Relaxed crystal structures

CaPt8 (I4/mmm), relaxed in r2SCAN:
{"group": "I4/mmm", "cell": {"a": 8.475, "c": 3.989}, "sites": [["Ca", "2a", 0, 0, 0], ["Pt", "8h", 0.331, 0.331, 0], ["Pt", "8i", 0.3342, 0, 0]]}

CePt8 (I4/mmm), relaxed in r2SCAN:
{"group": "I4/mmm", "cell": {"a": 8.547, "c": 4.043}, "sites": [["Ce", "2a", 0, 0, 0], ["Pt", "8h", 0.3313, 0.3313, 0], ["Pt", "8i", 0.3351, 0, 0]]}

YPt4Au4 (I4/mmm), relaxed in r2SCAN:
{"group": "I4/mmm", "cell": {"a": 8.694, "c": 4.096}, "sites": [["Y", "2a", 0, 0, 0], ["Pt", "8h", 0.333, 0.333, 0], ["Au", "8i", 0.3331, 0, 0]]}

Pd4Pt4Sn (I4/mmm), relaxed in r2SCAN:
{"group": "I4/mmm", "cell": {"a": 8.356, "c": 4.005}, "sites": [["Sn", "2a", 0, 0, 0], ["Pt", "8h", 0.3322, 0.3322, 0], ["Pd", "8i", 0.3336, 0, 0]]}

CePt8 (R-3m), relaxed in r2SCAN:
{"group": "R-3m", "cell": {"a": 5.396, "c": 19.593}, "sites": [["Ce", "3a", 0, 0, 0], ["Pt", "6c", 0, 0, 0.3336], ["Pt", "18h", 0.5031, 0.4969, 0.1107]]}

CePt8 (P-31m), relaxed in r2SCAN:
{"group": "P-31m", "cell": {"a": 4.97, "c": 6.916}, "sites": [["Ce", "1a", 0, 0, 0], ["Pt", "2c", "1/3", "2/3", 0], ["Pt", "6k", 0.3349, 0, 0.3338]]}

CePt8 (R32), relaxed in r2SCAN:
{"group": "R32", "cell": {"a": 7.163, "c": 20.861}, "sites": [["Ce", "6c", 0, 0, 0.1451], ["Pt", "3a", 0, 0, 0], ["Pt", "9e", 0.2237, 0, 0.5], ["Pt", "18f", 0.0425, 0.7995, 0.6107], ["Pt", "18f", 0.0504, 0.2469, 0.7294]]}
